Relaxed surfaces of CdSnAsP (I212121)

Miller indices refer to the conventional cell with roughly a = 6.1 Å, b = 6.1 Å, c = 12.0 Å. A slab's termination, or an adsorbate's site, needn't be the most stable one. Unless it was free, the lattice is the bulk crystal's, which may come from another functional.

A (001) slab (12 As, 12 Cd, 12 P and 12 Sn atoms), relaxed in r2SCAN+rVV10:
48
Lattice="5.9814 0 0 0 11.8225 0 0 0 31.8533" pbc="T T F"
As 0.598 2.098 6.906
As 2.434 3.754 6.895
Sn 4.5 2.928 8.419
Cd 1.809 5.464 8.747
Sn 3.763 9.558 8.682
Cd 1.177 0.372 8.756
P 3.139 7.363 9.821
P 5.888 10.318 9.937
P 3.184 1.387 9.99
P 5.827 4.448 9.995
Cd 1.543 2.944 11.263
Cd 1.521 8.809 11.257
Sn 4.515 5.978 11.465
Sn 4.575 11.809 11.532
As 3.008 4.43 12.914
As 3 10.286 12.929
As 0.094 1.523 12.971
As 0.045 7.459 12.963
Sn 1.528 5.915 14.444
Cd 4.514 2.971 14.512
Sn 1.555 11.814 14.469
Cd 4.506 8.897 14.569
P 2.996 1.478 15.927
P 0.106 4.427 15.912
P 2.956 7.389 15.927
P 0.106 10.351 15.941
Cd 4.506 5.881 17.285
Cd 4.514 11.807 17.341
Sn 1.555 2.964 17.384
Sn 1.528 8.864 17.409
As 0.094 1.433 18.882
As 3 4.492 18.925
As 0.045 7.319 18.89
As 3.008 10.348 18.939
Sn 4.575 2.969 20.321
Sn 4.515 8.8 20.388
Cd 1.543 0.012 20.59
Cd 1.521 5.97 20.597
P 3.184 1.568 21.863
P 5.888 4.46 21.917
P 5.827 10.33 21.858
P 3.139 7.415 22.032
Cd 1.177 2.584 23.097
Cd 1.809 9.314 23.106
Sn 3.763 5.221 23.171
Sn 4.5 0.027 23.434
As 0.598 0.858 24.947
As 2.434 11.024 24.959

A (001) slab (12 As, 12 Cd, 12 P and 12 Sn atoms), relaxed in r2SCAN+rVV10 with the first 28 atoms held:
48
Lattice="5.9814 0 0 0 11.8225 0 0 0 31.7639" pbc="T T F"
As 0 1.487 11.452
As 2.991 4.425 11.452
As 0 7.398 11.452
As 2.991 10.336 11.452
Sn 1.495 0 12.925
Sn 1.495 5.911 12.925
Cd 4.486 2.956 13.014
Cd 4.486 8.867 13.014
P 2.914 1.478 14.364
P 0.076 4.433 14.364
P 2.914 7.389 14.364
P 0.076 10.345 14.364
Cd 4.486 0 15.714
Cd 4.486 5.911 15.714
Sn 1.495 2.956 15.803
Sn 1.495 8.867 15.803
As 0 1.469 17.276
As 2.991 4.442 17.276
As 0 7.38 17.276
As 2.991 10.354 17.276
Sn 4.486 2.956 18.749
Sn 4.486 8.867 18.749
Cd 1.495 0 18.839
Cd 1.495 5.911 18.839
P 3.067 1.478 20.188
P 5.905 4.433 20.188
P 3.067 7.389 20.188
P 5.905 10.345 20.188
Cd 1.497 5.911 8.002
Cd 1.497 11.82 8.003
P 3.262 1.648 8.41
P 5.711 4.262 8.411
P 3.264 7.56 8.409
P 5.711 10.172 8.414
Cd 1.496 2.955 9.779
Cd 1.498 8.864 9.78
Sn 4.486 0 9.876
Sn 4.486 5.911 9.876
Cd 1.692 3.223 21.515
Sn 4.664 6.053 21.693
Cd 1.612 8.998 21.692
Sn 4.358 11.729 21.688
Sn 0.673 0.933 22.953
As 3.572 4.183 23.202
As 0.344 7.238 23.264
As 2.53 10.905 23.407
As 5.63 3.202 24.077
Sn 1.374 5.304 24.697

A (010) slab (8 As, 8 Cd, 8 P and 8 Sn atoms), relaxed in r2SCAN+rVV10:
32
Lattice="5.9113 0 0 0 11.6489 0 0 0 26.3429" pbc="T T F"
As 4.923 9.664 6.98
P 0.721 11.278 7.224
Sn 5.404 1.514 8.573
Sn 2.862 10.383 8.622
Cd 5.436 7.794 8.742
Cd 3.533 3.67 8.996
As 1.365 2.698 10.045
P 4.51 5.797 10.086
As 1.601 8.613 10.078
P 4.261 0.035 10.265
Cd 0.013 10.207 11.483
Sn 0.108 4.359 11.591
Sn 3.027 7.164 11.665
Cd 2.814 1.378 11.819
P 1.59 5.705 13.087
As 4.424 2.95 13.174
As 4.443 8.774 13.169
P 1.366 11.53 13.256
Cd 0.141 7.202 14.524
Sn 5.84 1.339 14.678
Sn 2.848 10.183 14.752
Cd 2.943 4.383 14.86
P 4.606 5.86 16.078
As 1.355 2.788 16.265
As 1.591 8.523 16.298
P 4.357 11.622 16.257
Cd 5.334 9.494 17.347
Cd 3.431 1.969 17.601
Sn 0.094 4.559 17.721
Sn 3.463 7.339 17.77
P 2.234 5.454 19.119
As 3.944 3.84 19.363

A (013) slab (16 As, 16 Cd, 16 P and 16 Sn atoms), relaxed in r2SCAN+rVV10:
64
Lattice="5.9113 0 0 0 21.3938 0 0 0 27.4075" pbc="T T F"
As 3.518 20.715 7.561
P 1.684 5.148 7.656
P 4.419 16.245 7.938
Sn 0.763 7.512 8.04
As 4.678 11.757 8.253
Sn 3.03 18.285 8.357
Cd 0.626 3.047 8.49
Cd 3.33 13.973 8.639
As 1.719 0.562 8.745
P 4.413 7.536 9.185
Cd 3.181 9.871 9.241
Cd 5.582 20.406 9.364
Sn 3.138 5.403 9.682
P 1.161 18.39 9.951
Sn 5.765 16.262 10.095
As 4.521 3.233 10.234
As 1.382 14.199 10.397
Sn 5.744 12.1 10.583
Sn 2.901 1.281 10.989
P 1.392 10.138 11.059
Cd 0.005 7.986 11.267
P 4.399 20.78 11.581
As 1.536 5.854 11.734
Cd 2.837 18.781 11.897
As 4.306 16.633 12.221
Cd 5.89 3.837 12.407
Cd 2.766 14.526 12.634
P 4.348 12.502 12.696
P 1.457 1.832 12.984
Sn 2.844 10.527 13.094
As 4.379 8.427 13.364
Sn 5.888 21.256 13.546
Sn 2.932 6.337 13.861
As 1.423 19.166 14.043
Sn 5.8 17.067 14.313
P 4.413 4.367 14.424
P 1.392 15.092 14.711
Cd 5.722 13.067 14.773
Cd 2.934 2.363 15
As 1.35 10.96 15.187
Cd 5.793 8.812 15.51
As 4.491 0.346 15.674
P 1.443 6.814 15.826
Cd 2.96 19.607 16.141
P 4.348 17.456 16.349
Sn 5.857 4.918 16.419
Sn 2.788 15.493 16.824
As 4.338 13.394 17.01
As 1.566 2.967 17.174
Sn 2.809 11.331 17.313
P 4.117 9.204 17.456
Sn 0.183 0.796 17.725
Cd 2.626 7.187 18.044
Cd 0.226 17.723 18.166
P 1.457 20.057 18.223
As 4.675 5.638 18.662
Cd 0.374 13.621 18.769
Cd 3.582 3.153 18.918
Sn 0.075 9.309 19.051
As 1.722 15.837 19.155
Sn 3.719 20.081 19.367
P 1.463 11.349 19.469
P 4.639 1.052 19.752
As 0.562 6.879 19.847

A (110) slab (6 As, 6 Cd, 6 P and 6 Sn atoms), relaxed in r2SCAN+rVV10 with the first 8 atoms held:
24
Lattice="7.1836 0 0 -2.2613 6.8184 0 0 0 24.9512" pbc="T T F"
Cd 1.717 0.072 11.401
As 4.211 0.857 11.394
Sn 4.25 3.429 11.401
As -0.504 4.277 11.407
P 3.101 4.295 13.449
Cd 0.744 3.337 13.503
Sn 3.133 6.798 13.503
P 0.576 0.798 13.557
As 4.348 0.771 6.655
As -0.316 4.218 6.971
Cd 4.51 3.176 7.612
Sn -0.056 6.717 7.603
Cd 5.315 0.033 9.069
P 0.581 0.873 9.225
Sn 0.685 3.402 9.239
P 3.052 4.28 9.353
As 4.2 0.847 15.638
Sn -0.499 6.779 15.65
Cd 4.003 3.485 15.743
As -0.615 4.181 15.65
Sn 1.039 3.201 17.363
Cd 3.437 6.447 17.411
P 0.795 0.753 17.838
P 3.166 4.051 18.141

A (100) slab (8 As, 8 Cd, 8 P and 8 Sn atoms), relaxed in r2SCAN+rVV10:
32
Lattice="5.9814 0 0 0 11.6489 0 0 0 26.2204" pbc="T T F"
As 2.135 3.362 7.089
P 0.431 4.971 7.093
Sn 1.033 1.352 8.604
Sn 4.389 4.195 8.607
Cd 1.189 6.701 8.749
Cd 4.963 11.022 8.958
As 0.047 8.771 9.932
P 2.827 0.181 10.049
P 3.184 5.904 10.064
As 5.825 2.882 10.327
Cd 1.519 4.527 11.475
Sn 1.562 10.233 11.536
Sn 4.571 7.328 11.59
Cd 4.352 1.325 11.785
P 5.92 5.787 13.101
As 3.088 8.824 13.067
P 0.062 11.611 13.12
As 2.894 2.999 13.153
Cd 1.63 7.15 14.435
Sn 1.41 1.503 14.63
Sn 4.42 4.408 14.685
Cd 4.463 10.352 14.745
As 0.156 8.706 15.894
P 2.797 0.08 16.156
P 3.154 6.006 16.171
As 5.935 2.947 16.289
Cd 1.018 5.197 17.262
Cd 4.793 0.877 17.471
Sn 4.948 7.176 17.617
Sn 1.592 10.02 17.613
As 3.846 9.187 19.131
P 5.551 10.796 19.127

A (102) slab (10 As, 10 Cd, 10 P and 10 Sn atoms), relaxed in r2SCAN+rVV10:
40
Lattice="5.9814 0 0 0 16.5973 0 0 0 22.8295" pbc="T T F"
As 0.131 3.236 6.744
P 0.206 15.459 6.932
P 5.867 7.186 7.013
As 0.108 11.286 7.037
Cd 4.963 0.991 7.472
Cd 4.75 13.528 7.612
Sn 4.735 5.069 7.716
Sn 4.747 9.237 7.788
As 2.869 1.036 9.118
Sn 1.353 15.506 9.12
Cd 1.187 3.091 9.236
Cd 1.347 7.069 9.185
Sn 1.405 11.417 9.314
P 2.849 13.456 9.275
P 2.905 5.063 9.406
As 2.828 9.235 9.446
Sn 4.299 0.991 11.295
Cd 4.445 13.406 11.266
P 5.785 3.035 11.415
P 5.957 11.334 11.415
As 5.94 15.56 11.372
Sn 4.299 5.08 11.535
As 5.94 7.108 11.458
Cd 4.445 9.261 11.563
P 2.905 1.008 13.424
As 2.828 13.433 13.383
Sn 1.405 11.25 13.516
Cd 1.187 2.98 13.593
P 2.849 9.212 13.554
Cd 1.347 15.599 13.644
As 2.869 5.034 13.712
Sn 1.353 7.162 13.71
Sn 4.747 13.431 15.041
Sn 4.735 1.002 15.113
Cd 4.75 9.14 15.218
Cd 4.963 5.08 15.357
As 0.108 11.382 15.793
P 5.867 15.482 15.817
P 0.206 7.209 15.897
As 0.131 2.834 16.085

A (103) slab (16 As, 16 Cd, 16 P and 16 Sn atoms), relaxed in r2SCAN+rVV10:
64
Lattice="5.9814 0 0 0 21.2176 0 0 0 27.3617" pbc="T T F"
As 0.208 16.035 7.506
P 1.942 0.234 7.726
As 2.955 4.776 7.881
Sn 5.304 13.544 7.896
P 3.21 9.074 8.335
Sn 1.566 2.635 8.441
Cd 4.956 18.029 8.578
Cd 1.752 7.035 8.753
P 0.37 20.335 8.843
As 2.958 13.499 9.048
Cd 4.165 0.427 9.22
Cd 1.88 11.013 9.196
Sn 1.624 15.68 9.655
As 5.593 2.556 10.061
Sn 4.313 4.786 10.137
P 3.006 17.747 10.245
P 5.816 6.777 10.402
Sn 4.355 8.844 10.532
As 5.894 10.939 10.943
Sn 1.478 19.656 11.037
Cd 4.436 13.132 11.261
As 3.011 0.414 11.592
P 0.12 15.103 11.657
Cd 1.363 2.41 12.091
P 2.934 4.418 12.24
Cd 4.504 17.011 12.181
Cd 1.327 6.41 12.466
As 2.922 8.493 12.712
Sn 1.383 10.544 13.066
As 5.959 19.031 13.061
P 2.886 12.603 13.261
Sn 4.486 21.099 13.638
Sn 1.495 14.653 13.723
P 5.877 1.931 14.101
Sn 4.373 3.99 14.295
As 2.969 16.72 14.3
As 5.913 6.041 14.65
Cd 4.318 8.124 14.895
P 5.924 10.116 15.122
Cd 1.514 18.74 15.181
Cd 4.353 12.124 15.271
P 3.111 20.648 15.705
As 0.021 14.12 15.769
Cd 1.445 1.402 16.101
Sn 4.469 16.095 16.325
As 2.903 3.595 16.419
Sn 1.364 5.69 16.829
P 2.825 7.757 16.96
P 0.015 18.005 17.117
Sn 1.322 9.748 17.224
As 2.603 11.978 17.301
Sn 4.614 20.071 17.707
Cd 1.175 14.107 18.142
Cd 4.87 3.521 18.166
As 5.948 1.035 18.314
P 3.361 15.417 18.518
Cd 4.743 7.499 18.609
Cd 1.965 17.723 18.784
Sn 4.556 11.899 18.921
P 0.219 5.46 19.027
Sn 2.313 0.99 19.466
As 5.945 9.758 19.48
P 4.933 14.3 19.635
As 3.199 19.717 19.856

A (101) slab (12 As, 12 Cd, 12 P and 12 Sn atoms), relaxed in r2SCAN+rVV10:
48
Lattice="5.9814 0 0 0 13.0629 0 0 0 30.1942" pbc="T T F"
P 5.4 2.548 7.349
As 3.664 4.019 7.979
Cd 4.759 0.243 8.191
Cd 1.648 8.572 8.224
As 0.027 10.933 8.275
Sn 1.469 2.644 8.99
Sn 4.219 9.151 9.077
P 5.857 7.284 9.634
P 2.739 0.548 9.703
Sn 4.592 5.121 10.266
Sn 1.345 11.664 10.477
As 0.172 3.276 11.156
As 2.978 9.833 11.265
Cd 4.423 1.287 11.561
Cd 1.424 7.74 11.668
P 3.101 5.867 12.24
P 5.95 12.453 12.441
Cd 1.588 4.039 13.21
Cd 4.481 10.553 13.27
As 3.048 1.93 13.734
As 0.027 8.485 13.789
Sn 4.455 6.493 14.315
Sn 1.492 13.034 14.391
P 5.857 4.526 15.034
P 2.867 11.056 15.161
Sn 4.482 2.548 15.803
Sn 1.464 9.089 15.879
As 3.018 7.097 16.405
As 0.057 0.589 16.46
Cd 1.49 5.029 16.924
Cd 4.578 11.543 16.984
P 2.959 3.129 17.754
P 0.11 9.715 17.954
Cd 4.415 7.842 18.526
Cd 1.432 1.232 18.633
As 5.969 5.749 18.929
As 3.163 12.305 19.038
Sn 4.335 3.918 19.717
Sn 1.601 10.46 19.928
P 5.73 1.971 20.492
P 2.866 8.297 20.56
Sn 1.228 6.431 21.117
Sn 4.46 12.938 21.204
As 3.018 4.649 21.919
Cd 1.768 2.276 22.003
Cd 4.639 7.01 21.97
As 0.673 11.563 22.215
P 2.41 13.034 22.845

A (012) slab (10 As, 10 Cd, 10 P and 10 Sn atoms), relaxed in r2SCAN+rVV10:
40
Lattice="5.9113 0 0 0 16.6975 0 0 0 22.8785" pbc="T T F"
P 1.512 8.315 6.825
As 1.72 12.506 6.811
As 1.471 4.214 6.939
P 1.567 0.225 7.154
Cd 0.291 10.444 7.531
Cd 0.419 14.635 7.478
Sn 0.335 6.416 7.699
Sn 0.209 2.177 7.819
Cd 2.723 8.513 9.115
P 4.303 10.531 9.246
Sn 2.771 12.545 9.155
As 4.347 14.639 9.203
Sn 2.885 0.06 9.309
P 4.278 2.172 9.447
Cd 2.757 4.23 9.357
As 4.297 6.363 9.38
Sn 5.743 10.535 11.317
P 1.396 12.53 11.334
As 1.382 0.111 11.439
As 1.4 8.46 11.439
Cd 5.827 14.604 11.358
Cd 5.827 2.316 11.521
P 1.396 4.39 11.545
Sn 5.743 6.384 11.561
P 4.278 14.747 13.431
As 4.297 10.557 13.498
Cd 2.757 12.689 13.521
Sn 2.885 0.162 13.569
P 4.303 6.389 13.633
As 4.347 2.28 13.675
Sn 2.771 4.374 13.724
Cd 2.723 8.407 13.764
Sn 0.209 14.743 15.06
Sn 0.335 10.503 15.18
Cd 0.291 6.475 15.347
Cd 0.419 2.284 15.4
P 1.567 16.695 15.724
As 1.471 12.705 15.94
As 1.72 4.413 16.067
P 1.512 8.604 16.054

A (011) slab (12 As, 12 Cd, 12 P and 12 Sn atoms), relaxed in r2SCAN+rVV10 with the first 22 atoms held:
48
Lattice="7.1836 0 0 2.3193 10.7755 0 0 0 30.3429" pbc="T T F"
Cd 1.746 4.031 11.895
Cd 6.497 9.419 11.895
As 4.24 3.545 12.511
As 8.991 8.933 12.511
Cd 0.773 0.349 13.127
Cd 5.525 5.737 13.127
P 7.882 5.179 13.909
P 5.449 10.567 13.909
Sn 4.28 1.932 14.514
Sn 1.847 7.32 14.514
As 6.708 1.397 15.171
As 4.276 6.785 15.171
Sn 7.914 3.572 15.829
Sn 5.481 8.96 15.829
P 3.096 3.019 16.434
P 7.847 8.407 16.434
Cd 4.236 5.155 17.215
Cd 8.988 10.543 17.215
As 6.73 4.669 17.832
As 4.298 10.057 17.832
Cd 3.264 1.473 18.448
Cd 8.015 6.861 18.448
As 7.648 2.773 7.284
Cd 2.826 4.003 8.104
P 5.84 3.972 8.371
P 3.043 9.301 8.391
Cd 7.715 9.414 8.522
Sn 6.71 6.524 8.864
Sn 1.352 0.9 9.057
As 3.919 0.405 9.732
As 1.879 5.71 9.854
Sn 5.407 2.481 10.452
Sn 3.164 7.875 10.499
P 5.513 7.209 11.062
P 0.525 1.888 11.188
P 5.573 0.776 19.18
P 3.244 6.289 19.296
Sn 6.64 2.93 19.753
Sn 4.343 8.467 19.946
As 1.93 2.669 20.412
As 6.874 8.024 20.686
Sn 2.803 4.928 21.433
Sn 8.211 10.363 21.368
P 5.235 3.674 21.815
Cd 7.01 5.675 21.962
P 3.334 9.497 22.034
Cd 2.556 0.771 22.09
As 4.981 1.601 23.009

A (001) slab (16 As, 16 Cd, 16 P and 16 Sn atoms), relaxed in r2SCAN+rVV10 with the first 20 atoms held:
64
Lattice="5.9814 0 0 0 11.8225 0 0 0 37.6778" pbc="T T F"
P 2.914 1.478 15.927
P 0.076 4.433 15.927
P 2.914 7.389 15.927
P 0.076 10.345 15.927
Cd 4.486 0 17.276
Cd 4.486 5.911 17.276
Sn 1.495 2.956 17.366
Sn 1.495 8.867 17.366
As 0 1.469 18.839
As 2.991 4.442 18.839
As 0 7.38 18.839
As 2.991 10.354 18.839
Sn 4.486 2.956 20.312
Sn 4.486 8.867 20.312
Cd 1.495 0 20.402
Cd 1.495 5.911 20.402
P 3.067 1.478 21.751
P 5.905 4.433 21.751
P 3.067 7.389 21.751
P 5.905 10.345 21.751
As 0.555 2.099 6.902
As 2.392 3.754 6.89
Sn 4.457 2.929 8.418
Cd 1.14 0.371 8.748
Cd 1.768 5.464 8.743
Sn 3.723 9.556 8.68
P 3.097 7.362 9.82
P 5.849 10.319 9.93
P 3.139 1.39 9.99
P 5.788 4.448 9.992
Cd 1.496 2.943 11.269
Cd 1.473 8.799 11.253
Sn 4.473 5.975 11.462
Sn 4.533 11.808 11.525
As 2.973 4.424 12.914
As 2.96 10.281 12.918
As 0.034 1.53 12.974
As 0.002 7.453 12.963
Sn 1.492 5.909 14.44
Sn 1.508 11.812 14.445
Cd 4.465 2.976 14.542
Cd 4.463 8.892 14.564
Cd 1.472 2.93 23.113
Cd 1.474 8.847 23.136
Sn 4.498 0.011 23.233
Sn 4.483 5.913 23.238
As 2.993 4.369 24.714
As 3.025 10.293 24.704
As 5.951 1.541 24.76
As 5.964 7.399 24.764
Sn 1.542 0.014 26.153
Sn 1.483 5.847 26.216
Cd 4.463 3.023 26.425
Cd 4.486 8.879 26.409
P 2.858 1.504 27.747
P 2.797 7.375 27.686
P 0.148 10.432 27.688
P 0.107 4.46 27.858
Cd 4.758 6.359 28.935
Cd 4.131 11.451 28.93
Sn 0.732 2.266 28.998
Sn 1.466 8.893 29.26
As 5.383 8.069 30.788
As 3.546 9.723 30.776

A (013) slab (24 As, 24 Cd, 24 P and 24 Sn atoms), relaxed in r2SCAN+rVV10 with the first 30 atoms held:
96
Lattice="5.9113 0 0 0 21.3938 0 0 0 33.9213" pbc="T T F"
Sn 2.956 6.392 14.125
Sn 0 17.089 14.125
P 4.433 4.418 14.56
P 1.478 15.115 14.56
Cd 2.956 2.365 14.836
Cd 0 13.062 14.836
As 4.425 0.26 15.332
As 1.469 10.957 15.332
Cd 0 8.852 15.829
Cd 2.956 19.549 15.829
P 1.478 6.799 16.105
P 4.433 17.496 16.105
Sn 0 4.825 16.539
Sn 2.956 15.522 16.539
As 1.487 2.768 16.961
As 4.442 13.465 16.961
Sn 0 0.712 17.382
Sn 2.956 11.409 17.382
P 4.433 9.435 17.816
P 1.478 20.132 17.816
Cd 2.956 7.382 18.093
Cd 0 18.079 18.093
As 4.425 5.277 18.589
As 1.469 15.974 18.589
Cd 2.956 3.172 19.086
Cd 0 13.869 19.086
P 4.433 1.119 19.362
P 1.478 11.816 19.362
Sn 0 9.842 19.796
Sn 2.956 20.539 19.796
As 3.586 20.737 7.371
P 1.767 5.276 7.78
P 4.477 16.207 7.797
Sn 0.815 7.614 8.228
Sn 3.115 18.289 8.168
As 4.746 11.693 8.318
As 1.802 0.642 8.54
Cd 0.64 3.171 8.505
Cd 3.427 13.943 8.575
Cd 5.677 20.468 9.149
Cd 3.196 9.88 9.348
P 4.486 7.594 9.398
P 1.214 18.401 9.721
Sn 3.176 5.481 9.843
Sn 5.854 16.254 9.935
As 4.583 3.31 10.286
As 1.453 14.18 10.298
Sn 5.816 12.091 10.642
Sn 2.944 1.318 10.819
P 1.461 10.147 11.209
P 4.444 20.799 11.346
Cd 0.031 8.021 11.517
Cd 2.942 18.753 11.626
As 1.609 5.917 11.941
As 4.393 16.617 12.057
Cd 5.892 3.921 12.508
Cd 2.873 14.505 12.501
P 1.49 1.86 12.809
P 4.462 12.518 12.777
Sn 2.954 10.547 13.221
Sn 0.035 21.258 13.289
As 4.464 8.459 13.658
As 1.479 19.167 13.729
As 4.435 18.46 20.192
As 1.508 7.775 20.263
Sn 2.99 16.369 20.632
Sn 5.909 5.687 20.7
P 1.507 3.715 21.145
P 4.445 14.374 21.112
Cd 5.829 1.728 21.42
Cd 2.936 12.313 21.413
As 1.437 21.01 21.865
As 4.564 10.317 21.981
Cd 5.898 18.874 22.295
Cd 2.987 8.212 22.404
P 1.489 16.829 22.575
P 4.417 6.087 22.712
Sn 5.899 14.916 23.102
Sn 2.86 4.142 23.279
As 4.408 2.054 23.623
As 1.627 12.924 23.635
Sn 2.898 21.374 23.986
Sn 0.22 10.753 24.078
P 4.17 19.226 24.2
P 1.53 8.64 24.523
Cd 0.241 6.354 24.573
Cd 2.721 17.16 24.772
Cd 0.472 2.29 25.347
Cd 3.596 13.062 25.416
As 4.758 15.592 25.381
As 1.79 4.54 25.604
Sn 3.771 8.62 25.693
Sn 0.159 19.339 25.753
P 1.522 0.027 26.125
P 4.722 10.957 26.142
As 0.63 16.89 26.55

A (110) slab (10 As, 10 Cd, 10 P and 10 Sn atoms), relaxed in r2SCAN+rVV10 with the first 16 atoms held:
40
Lattice="7.1836 0 0 -2.2613 6.8184 0 0 0 33.3602" pbc="T T F"
P 3.101 4.295 13.449
Cd 0.744 3.337 13.503
Sn 3.133 6.798 13.503
P 0.576 0.798 13.557
As 4.189 0.827 15.612
Cd 4.149 3.441 15.605
As -0.541 4.226 15.599
Sn -0.501 6.798 15.605
P 0.611 0.846 17.654
Sn 0.643 3.349 17.708
Cd 3.177 6.706 17.708
P 3.008 4.167 17.761
As 4.153 0.777 19.803
Sn 4.192 3.349 19.81
As -0.562 4.196 19.816
Cd -0.603 6.81 19.81
As 4.371 0.766 6.595
As -0.28 4.194 6.913
Cd 4.546 3.16 7.585
Sn -0.013 6.688 7.568
Cd 5.374 0.009 8.982
P 0.631 0.843 9.202
Sn 0.725 3.372 9.175
P 3.084 4.266 9.322
As 4.258 0.839 11.306
As -0.456 4.24 11.34
Cd 1.742 0.049 11.41
Sn 4.267 3.435 11.391
Cd 0.675 3.254 21.942
P 3.058 4.21 21.916
Sn 3.089 6.737 21.938
P 0.561 0.703 22
As 4.171 0.766 24.088
As -0.653 4.1 24.102
Sn -0.527 6.697 24.1
Cd 3.971 3.4 24.205
Sn 1.007 3.117 25.808
Cd 3.408 6.363 25.856
P 0.765 0.669 26.287
P 3.127 3.972 26.598
